Relaxed surfaces of Mn2CoB2 (P4/mbm)

Miller indices refer to the conventional cell with roughly a = 5.5 Å, c = 2.9 Å. A slab's termination, or an adsorbate's site, needn't be the most stable one. Unless it was free, the lattice is the bulk crystal's, which may come from another functional.

A (201) slab (24 B, 12 Co and 24 Mn atoms, net moment 83.3 μB), relaxed in r2SCAN:
60
Lattice="5.4964 0 0 0 8.1444 0 0 0 25.3543" pbc="T T F"
B 3.435 3.784 7.237
B 4.809 7.856 7.237
Mn 3.76 1.582 7.328
Mn 4.485 5.654 7.328
Co 5.464 3.371 7.731
Co 2.781 7.443 7.731
Mn 0.908 1.017 7.909
B 2.071 2.913 7.875
Mn 1.84 5.09 7.909
B 0.677 6.986 7.875
B 4.865 1.914 9.168
B 3.379 5.986 9.168
Mn 3.698 3.78 9.383
Mn 4.547 7.852 9.383
Co 2.737 1.466 9.615
Co 0.011 5.538 9.615
Mn 0.971 3.234 9.931
Mn 1.777 7.306 9.931
B 0.635 1.041 10.098
B 2.113 5.113 10.098
B 3.376 0.045 11.201
B 4.869 4.117 11.201
Mn 4.53 1.936 11.352
Mn 3.715 6.008 11.352
Co 2.748 3.7 11.682
Co 0 7.772 11.682
Mn 1.798 1.379 11.964
Mn 0.951 5.451 11.964
B 0.639 3.259 12.128
B 2.109 7.332 12.128
B 3.387 2.264 13.227
B 4.857 6.336 13.227
Mn 3.699 0.073 13.39
Mn 4.546 4.145 13.39
Co 0 1.824 13.673
Co 2.749 5.896 13.673
Mn 1.782 3.587 14.002
Mn 0.967 7.66 14.002
B 2.121 1.406 14.153
B 0.627 5.478 14.153
B 4.862 0.411 15.257
B 3.383 4.483 15.257
Mn 3.719 2.289 15.423
Mn 4.525 6.362 15.423
Co 5.485 4.058 15.739
Co 2.76 8.13 15.739
Mn 0.95 1.743 15.971
Mn 1.798 5.815 15.971
B 2.117 3.609 16.186
B 0.631 7.682 16.186
Mn 4.588 0.434 17.445
Mn 3.656 4.506 17.445
B 4.819 2.61 17.48
B 3.425 6.682 17.48
Co 2.716 2.153 17.623
Co 0.033 6.225 17.623
Mn 1.011 3.941 18.027
Mn 1.737 8.013 18.027
B 0.687 1.739 18.118
B 2.061 5.812 18.118

A (211) slab (24 B, 12 Co and 24 Mn atoms, net moment 84.8 μB), relaxed in r2SCAN with the first 22 atoms held:
60
Lattice="6.2642 0 0 3.3811 7.617 0 0 0 25.0773" pbc="T T F"
Mn 7.36 6.446 10.327
Co 2.66 4.564 10.945
B 4.657 0.508 11.603
Mn 4.225 2.681 11.564
B 5.627 6.143 11.677
Mn 3.507 6.764 11.849
Co 6.513 1.668 11.897
Mn 6.636 4.189 11.944
B 4.516 4.809 12.116
Mn 2.537 0.654 12.229
B 2.105 2.827 12.19
Co 7.483 6.389 12.848
B 3.216 2.334 13.505
Mn 2.784 4.507 13.466
B 0.805 0.352 13.58
Mn 4.948 0.972 13.752
Co 5.072 3.493 13.799
Mn 5.195 6.014 13.847
B 3.075 6.635 14.018
Mn 7.36 2.48 14.132
B 6.928 4.652 14.093
Co 2.66 0.597 14.75
Co 5.497 0.942 7.261
Mn 4.207 6.61 7.79
B 4.694 4.525 7.888
B 2.225 2.503 7.96
Mn 6.43 3.147 8.093
Mn 3.232 0.537 8.212
B 1.156 1.18 8.162
Co 6.475 5.641 8.209
B 8.317 6.744 8.29
Mn 2.548 4.569 8.376
Co 4.113 2.744 8.955
Mn 5.658 0.848 9.637
B 3.18 6.279 9.681
B 7.085 4.318 9.779
Mn 4.95 4.939 9.985
Co 5.056 7.451 9.995
Mn 1.823 2.351 10.087
B 5.959 2.975 10.213
B 3.553 1.007 10.289
B 8.014 4.141 15.417
Mn 7.604 6.328 15.362
B 5.641 2.188 15.493
Mn 3.497 2.796 15.59
Mn 0.372 0.21 15.69
Co 3.632 5.322 15.709
B 4.519 0.842 15.925
B 5.517 6.501 16.004
Mn 5.915 4.314 16.178
Co 1.232 2.354 16.689
Mn 2.8 0.59 17.322
B 6.67 6.092 17.322
B 4.099 3.979 17.387
Mn 8.267 4.608 17.536
Co 8.513 7.16 17.485
Mn 5.172 2.053 17.628
B 3.071 2.657 17.701
B 0.667 0.624 17.775
Mn 4.537 6.107 17.931

A (111) slab (20 B, 10 Co and 20 Mn atoms, net moment 70 μB), relaxed in r2SCAN with the first 20 atoms held:
50
Lattice="6.2642 0 0 1.4415 6.0961 0 0 0 25.8099" pbc="T T F"
Mn 0.372 1.038 10.706
Co 2.66 2.105 10.706
Mn 4.948 3.171 10.706
Co 6.513 5.153 10.706
B 4.516 1.095 11.347
Mn 4.225 5.82 11.538
B 3.216 3.88 11.895
B 2.105 5.285 11.895
Mn 1.096 3.345 12.251
B 5.627 1.974 12.442
Co 1.219 0.964 13.083
Mn 3.507 2.031 13.083
Co 5.072 4.012 13.083
Mn 6.636 5.993 13.083
B 4.516 6.051 13.724
Mn 2.784 4.68 13.915
B 1.774 2.74 14.272
B 6.928 4.144 14.272
Mn 5.918 2.204 14.628
B 4.186 0.833 14.82
B 4.546 0.044 7.353
B 3.5 1.366 7.353
Mn 3.94 5.595 7.51
B 2.206 4.223 7.796
Co 0.173 0.134 8.334
Mn 1.804 2.167 8.286
Co 4.023 3.185 8.334
Mn 6.376 4.306 8.286
B 5.953 2.231 8.896
Mn 4.269 0.899 9.258
B 2.099 0.331 9.501
B 4.658 5.015 9.501
Mn 2.534 4.482 9.91
B 0.789 3.102 10.044
Co 3.634 2.879 15.449
Co 7.491 5.922 15.449
Mn 2.081 0.886 15.479
Mn 5.195 4.869 15.479
B 3.094 4.925 16.095
Mn 1.343 3.541 16.257
B 6.592 1.581 16.672
B 5.467 3.004 16.672
Mn 4.472 1.06 16.97
B 4.223 5.818 17.322
Co 2.211 1.774 17.75
Co 6.088 4.792 17.75
Mn 3.719 3.73 17.795
Mn 2.074 5.809 17.795
B 1.662 3.793 18.394
Mn 6.231 2.451 18.644

A (301) slab (32 B, 16 Co and 32 Mn atoms, net moment 112.9 μB), relaxed in r2SCAN:
80
Lattice="5.4964 0 0 0 10.5585 0 0 0 27.0934" pbc="T T F"
B 3.429 9.254 7.303
Mn 1.909 0.228 7.634
Mn 3.732 7.213 7.802
Co 5.422 9.119 7.765
B 4.807 5.374 8.012
B 2.042 8.634 8.063
Mn 0.896 6.782 8.432
Mn 4.515 3.197 8.481
Co 2.778 5.046 8.577
B 3.43 1.336 8.767
B 0.676 4.642 8.81
Co 0.007 0.971 9.245
Mn 1.815 2.762 9.172
Mn 3.72 9.795 9.333
B 4.858 7.892 9.509
B 2.118 0.66 9.771
Co 2.725 7.543 10.029
Mn 0.965 9.339 9.976
Mn 4.543 5.769 10.121
B 3.376 3.888 10.249
B 0.625 7.217 10.58
Co 0.01 3.539 10.776
Mn 1.775 5.334 10.763
Mn 3.714 1.766 10.861
B 4.868 10.442 11.063
B 2.119 3.219 11.335
Mn 0.953 1.343 11.537
Mn 4.523 8.338 11.64
Co 2.739 10.123 11.611
B 3.372 6.451 11.844
B 0.632 9.781 12.137
Mn 1.788 7.907 12.342
Mn 3.714 4.335 12.398
Co 5.494 6.131 12.394
B 4.863 2.452 12.607
B 2.107 5.787 12.914
Mn 0.951 3.908 13.106
Mn 4.535 0.338 13.189
Co 2.746 2.126 13.15
B 3.383 9.017 13.411
B 0.635 1.79 13.682
Co 5.494 8.681 13.943
Mn 1.786 10.469 13.905
Mn 3.699 6.899 13.987
B 4.855 5.021 14.179
B 2.115 8.355 14.486
Co 2.746 4.676 14.7
Mn 0.966 6.472 14.695
Mn 4.537 2.9 14.751
B 3.38 1.026 14.957
B 0.623 4.356 15.249
Co 5.487 0.684 15.483
Mn 1.775 2.469 15.453
Mn 3.701 9.464 15.557
B 4.867 7.588 15.758
B 2.12 0.365 16.03
Mn 0.966 9.041 16.232
Mn 4.523 5.473 16.331
Co 2.758 7.268 16.318
B 3.373 3.59 16.513
B 0.628 6.919 16.845
Mn 1.795 5.038 16.972
Mn 3.714 1.468 17.117
Co 5.473 3.264 17.065
B 4.866 10.147 17.322
B 2.11 2.915 17.584
Mn 0.972 1.012 17.76
Co 2.755 9.837 17.848
Mn 4.564 8.045 17.921
B 3.424 6.165 18.284
B 0.682 9.472 18.326
Co 0.03 5.761 18.516
Mn 1.767 7.611 18.612
Mn 3.645 4.025 18.662
B 4.791 2.173 19.031
B 2.059 5.433 19.081
Co 2.674 1.688 19.328
Mn 0.984 3.594 19.291
Mn 4.657 0.02 19.459
B 0.681 1.553 19.79

A (211) slab (48 B, 24 Co and 48 Mn atoms, net moment 169.7 μB), relaxed in r2SCAN:
120
Lattice="8.3337 0 0 3.2507 11.4509 0 0 0 25.6957" pbc="T T F"
Co 0.562 1.068 7.258
Mn 5.231 4.635 7.761
Mn 11.015 10.279 7.791
B 3.52 3.3 7.902
B 9.27 9.013 7.919
B 8.969 4.69 7.974
B 6.468 10.43 7.979
Mn 2.955 1.132 8.092
Mn 8.692 6.849 8.074
Mn 5.093 8.648 8.144
Co 5.246 2.126 8.216
Mn 7.606 2.981 8.215
Co 2.665 7.808 8.218
B 4.819 10.848 8.161
B 7.01 0.861 8.29
B 7.353 5.117 8.309
Mn 2.646 5.255 8.39
B 4.381 6.58 8.373
Mn 8.475 11.002 8.369
Co 1.648 3.073 8.953
Co 7.467 8.861 9.001
Mn 6.314 6.622 9.505
Mn 0.546 0.887 9.631
B 4.481 5.36 9.691
B 10.287 11.09 9.677
B 4.291 1.013 9.786
B 10.056 6.739 9.779
Mn 3.983 3.209 9.999
Co 6.32 4.125 9.995
Mn 9.78 8.935 10.017
Co 3.791 9.837 9.981
Mn 8.695 5.013 10.098
Mn 6.146 10.743 10.094
B 2.606 1.49 10.216
B 8.372 7.225 10.203
Mn 6.353 1.606 10.327
B 8.164 2.879 10.287
Mn 3.793 7.34 10.335
B 5.632 8.606 10.261
Co 2.705 5.151 10.96
Co 8.503 10.876 10.95
B 8.158 1.67 11.6
Mn 1.629 2.958 11.56
B 5.621 7.387 11.567
Mn 7.41 8.682 11.562
B 5.359 3.074 11.692
B 2.819 8.796 11.697
Mn 5.064 5.267 11.836
Mn 10.861 10.987 11.839
Co 1.629 0.453 11.897
Co 7.407 6.177 11.869
Mn 3.983 1.357 11.963
Mn 9.764 7.081 11.954
B 3.684 3.547 12.139
B 9.472 9.275 12.136
Mn 7.427 3.668 12.221
B 9.229 4.95 12.197
Mn 4.885 9.389 12.212
B 6.691 10.675 12.197
Co 3.791 7.203 12.845
Co 6.336 1.479 12.851
B 9.232 3.732 13.499
Mn 2.699 5.014 13.475
B 6.686 9.458 13.499
Mn 8.492 10.744 13.483
B 6.443 5.135 13.557
B 3.905 10.858 13.559
Mn 8.696 1.601 13.741
Mn 6.143 7.324 13.732
Co 2.719 2.504 13.826
Co 8.497 8.228 13.799
Mn 5.063 3.415 13.859
Mn 10.85 9.146 13.857
B 4.768 5.608 14.004
B 10.558 11.337 13.998
Mn 2.717 -0.001 14.134
B 4.506 1.294 14.129
Mn 8.497 5.724 14.135
B 10.302 7.012 14.095
Co 7.422 3.531 14.735
Co 4.875 9.257 14.745
B 4.494 0.076 15.434
Mn 6.333 1.342 15.36
B 1.963 5.802 15.408
Mn 3.774 7.075 15.368
B 1.755 1.456 15.492
B 7.52 7.192 15.48
Mn 1.432 3.669 15.597
Mn 7.231 9.389 15.601
Co 3.807 4.557 15.7
Mn 6.144 5.472 15.697
Co 9.586 10.296 15.715
Mn 3.597 11.197 15.679
B 8.404 1.943 15.917
B 5.835 7.669 15.91
B 5.646 3.322 16.004
B 3.09 9.043 16.018
Mn 9.58 7.795 16.064
Mn 3.812 2.059 16.19
Co 8.479 5.609 16.743
Co 5.91 11.271 16.694
B 5.746 2.102 17.323
Mn 7.481 3.427 17.306
Mn 4.902 9.131 17.327
B 2.774 3.565 17.386
B 3.117 7.82 17.405
Co 7.461 0.874 17.478
Mn 2.52 5.7 17.481
Co 4.881 6.555 17.48
B 8.558 9.284 17.535
Mn 5.033 0.033 17.551
Mn 1.435 1.833 17.621
Mn 7.171 7.55 17.604
B 1.157 3.992 17.722
B 6.909 9.703 17.716
B 6.607 5.382 17.794
B 4.107 11.119 17.777
Mn 4.896 4.047 17.935
Mn 10.695 9.854 17.905
Co 9.565 7.613 18.437
